Relaxed structures from a DFT study of Si2 adsorbed on Al-terminated Al3Ti(110)

They can include metastable forms and reference structures, such as a clean host or a free molecule. Learned potentials proposed many of the starting structures, and made any amorphous part.

A slab (Al66Si2Ti18), relaxed in rev-vdW-DF2 with the first 48 atoms held:
86
Lattice="10.842 0 0 -2.7105 12.9145 0 0 0 22.5" pbc="T T F"
Al 1.355 2.152 6
Al 4.066 2.152 6
Al 6.776 2.152 6
Al 9.487 2.152 6
Al -1.355 6.457 6
Al 1.355 6.457 6
Al 4.066 6.457 6
Al 6.776 6.457 6
Al -1.355 10.762 6
Al 1.355 10.762 6
Al 4.066 10.762 6
Al 6.776 10.762 6
Al 0 0 7.355
Ti 2.711 0 7.355
Al 5.421 0 7.355
Ti 8.132 0 7.355
Ti 0 4.305 7.355
Al 2.71 4.305 7.355
Ti 5.421 4.305 7.355
Al 8.132 4.305 7.355
Al 0 8.61 7.355
Ti 2.711 8.61 7.355
Al 5.421 8.61 7.355
Ti 8.131 8.61 7.355
Al 1.355 2.152 8.71
Al 4.066 2.152 8.71
Al 6.776 2.152 8.71
Al 9.487 2.152 8.71
Al -1.355 6.457 8.71
Al 1.355 6.457 8.71
Al 4.066 6.457 8.71
Al 6.776 6.457 8.71
Al -1.355 10.762 8.71
Al 1.355 10.762 8.71
Al 4.066 10.762 8.71
Al 6.776 10.762 8.71
Ti 0 0 10.066
Al 2.711 0 10.066
Ti 5.421 0 10.066
Al 8.132 0 10.066
Al 0 4.305 10.066
Ti 2.71 4.305 10.066
Al 5.421 4.305 10.066
Ti 8.132 4.305 10.066
Ti 0 8.61 10.066
Al 2.711 8.61 10.066
Ti 5.421 8.61 10.066
Al 8.131 8.61 10.066
Al 1.362 2.154 11.396
Al 4.06 2.154 11.396
Al 6.778 2.157 11.426
Al 9.486 2.157 11.425
Al -1.353 6.462 11.407
Al 1.355 6.457 11.412
Al 4.064 6.452 11.407
Al 6.776 6.457 11.406
Al -1.35 10.761 11.396
Al 1.349 10.76 11.396
Al 4.067 10.757 11.426
Al 6.775 10.758 11.426
Ti 8.132 0 12.696
Ti 2.711 0 12.78
Ti 0.012 4.305 12.775
Ti 5.409 4.306 12.773
Ti 2.699 8.609 12.775
Ti 8.145 8.609 12.773
Al 0.014 0 12.878
Al 5.408 0 12.879
Al 2.711 4.338 12.956
Al 8.132 4.337 12.958
Al 0 8.577 12.956
Al 5.421 8.577 12.958
Al -1.332 10.752 14.05
Al 1.379 2.164 14.052
Al 4.043 2.163 14.05
Al 6.72 2.296 14.141
Al 9.543 2.293 14.139
Al -1.353 6.454 14.069
Al 1.355 6.457 14.073
Al 4.064 6.461 14.069
Al 6.776 6.457 14.067
Al 4.009 10.62 14.141
Al 6.833 10.618 14.14
Al 1.332 10.75 14.052
Si 6.924 0.002 15.139
Si 6.635 12.911 15.139

A slab (Al66Si2Ti18), relaxed in rev-vdW-DF2 with the first 48 atoms held:
86
Lattice="10.842 0 0 -2.7105 12.9145 0 0 0 22.5" pbc="T T F"
Al 1.355 2.152 6
Al 4.066 2.152 6
Al 6.776 2.152 6
Al 9.487 2.152 6
Al -1.355 6.457 6
Al 1.355 6.457 6
Al 4.066 6.457 6
Al 6.776 6.457 6
Al -1.355 10.762 6
Al 1.355 10.762 6
Al 4.066 10.762 6
Al 6.776 10.762 6
Al 0 0 7.355
Ti 2.711 0 7.355
Al 5.421 0 7.355
Ti 8.132 0 7.355
Ti 0 4.305 7.355
Al 2.71 4.305 7.355
Ti 5.421 4.305 7.355
Al 8.132 4.305 7.355
Al 0 8.61 7.355
Ti 2.711 8.61 7.355
Al 5.421 8.61 7.355
Ti 8.131 8.61 7.355
Al 1.355 2.152 8.71
Al 4.066 2.152 8.71
Al 6.776 2.152 8.71
Al 9.487 2.152 8.71
Al -1.355 6.457 8.71
Al 1.355 6.457 8.71
Al 4.066 6.457 8.71
Al 6.776 6.457 8.71
Al -1.355 10.762 8.71
Al 1.355 10.762 8.71
Al 4.066 10.762 8.71
Al 6.776 10.762 8.71
Ti 0 0 10.066
Al 2.711 0 10.066
Ti 5.421 0 10.066
Al 8.132 0 10.066
Al 0 4.305 10.066
Ti 2.71 4.305 10.066
Al 5.421 4.305 10.066
Ti 8.132 4.305 10.066
Ti 0 8.61 10.066
Al 2.711 8.61 10.066
Ti 5.421 8.61 10.066
Al 8.131 8.61 10.066
Al 6.77 2.145 11.403
Al 9.493 2.144 11.403
Al 1.358 2.15 11.386
Al 4.061 2.153 11.386
Al -1.349 6.465 11.402
Al 1.359 6.457 11.386
Al 4.063 6.459 11.386
Al 6.769 6.465 11.403
Al -1.359 10.756 11.405
Al 1.355 10.762 11.404
Al 4.068 10.768 11.405
Al 6.776 10.762 11.403
Al 8.13 4.306 12.731
Ti 8.132 0.005 12.782
Ti 2.709 8.645 12.76
Ti 8.127 8.605 12.782
Ti -0.002 12.879 12.76
Ti -0.008 4.305 12.853
Ti 5.426 4.304 12.852
Al 0.016 8.675 12.934
Al 5.4 8.675 12.934
Al -2.692 12.849 12.934
Al 2.691 12.849 12.934
Al 2.71 4.305 13.007
Al 1.393 2.066 14.009
Al 4.027 2.068 14.006
Al 1.392 6.542 14.006
Al 4.026 6.543 14.009
Al 6.755 1.983 14.087
Al 9.508 1.981 14.086
Al -1.337 6.627 14.086
Al 6.752 6.627 14.086
Al -1.358 10.75 14.075
Al 1.353 10.762 14.078
Al 4.065 10.774 14.075
Al 6.774 10.762 14.073
Si 6.937 4.306 15.069
Si 9.326 4.303 15.065

A slab (Al66Si2Ti18), relaxed in rev-vdW-DF2 with the first 48 atoms held:
86
Lattice="10.842 0 0 -2.7105 12.9145 0 0 0 22.5" pbc="T T F"
Al 1.355 2.152 6
Al 4.066 2.152 6
Al 6.776 2.152 6
Al 9.487 2.152 6
Al -1.355 6.457 6
Al 1.355 6.457 6
Al 4.066 6.457 6
Al 6.776 6.457 6
Al -1.355 10.762 6
Al 1.355 10.762 6
Al 4.066 10.762 6
Al 6.776 10.762 6
Al 0 0 7.355
Ti 2.711 0 7.355
Al 5.421 0 7.355
Ti 8.132 0 7.355
Ti 0 4.305 7.355
Al 2.71 4.305 7.355
Ti 5.421 4.305 7.355
Al 8.132 4.305 7.355
Al 0 8.61 7.355
Ti 2.711 8.61 7.355
Al 5.421 8.61 7.355
Ti 8.131 8.61 7.355
Al 1.355 2.152 8.71
Al 4.066 2.152 8.71
Al 6.776 2.152 8.71
Al 9.487 2.152 8.71
Al -1.355 6.457 8.71
Al 1.355 6.457 8.71
Al 4.066 6.457 8.71
Al 6.776 6.457 8.71
Al -1.355 10.762 8.71
Al 1.355 10.762 8.71
Al 4.066 10.762 8.71
Al 6.776 10.762 8.71
Ti 0 0 10.066
Al 2.711 0 10.066
Ti 5.421 0 10.066
Al 8.132 0 10.066
Al 0 4.305 10.066
Ti 2.71 4.305 10.066
Al 5.421 4.305 10.066
Ti 8.132 4.305 10.066
Ti 0 8.61 10.066
Al 2.711 8.61 10.066
Ti 5.421 8.61 10.066
Al 8.131 8.61 10.066
Al 4.063 2.158 11.388
Al 6.78 2.158 11.389
Al 4.064 6.45 11.391
Al -1.343 6.452 11.445
Al 1.343 6.451 11.444
Al 6.778 6.452 11.391
Al -1.355 10.765 11.402
Al 1.351 10.755 11.405
Al 4.068 10.761 11.407
Al 6.778 10.77 11.405
Al 1.345 2.153 11.452
Al 9.498 2.155 11.453
Ti 5.422 4.302 12.764
Ti 2.723 8.616 12.771
Ti 8.121 8.623 12.772
Ti 0.018 12.896 12.762
Ti 5.405 12.899 12.761
Al 0.002 0.01 12.929
Ti 0.001 4.288 12.876
Al 2.736 4.288 12.912
Al 8.109 4.287 12.912
Al 0.002 8.594 12.936
Al 5.422 8.638 12.952
Al 2.71 12.869 12.951
Al 4.109 2.123 14.034
Al 6.734 2.125 14.035
Al 4.111 6.467 14.041
Al 6.734 6.47 14.041
Al 1.355 10.748 14.063
Al -1.349 10.757 14.057
Al 4.068 10.761 14.072
Al 6.773 10.771 14.065
Al 1.486 2.046 14.152
Al 9.358 2.047 14.153
Al 1.49 6.606 14.154
Al 9.354 6.611 14.155
Si -0.003 5.184 15.4
Si 0.002 2.941 15.862
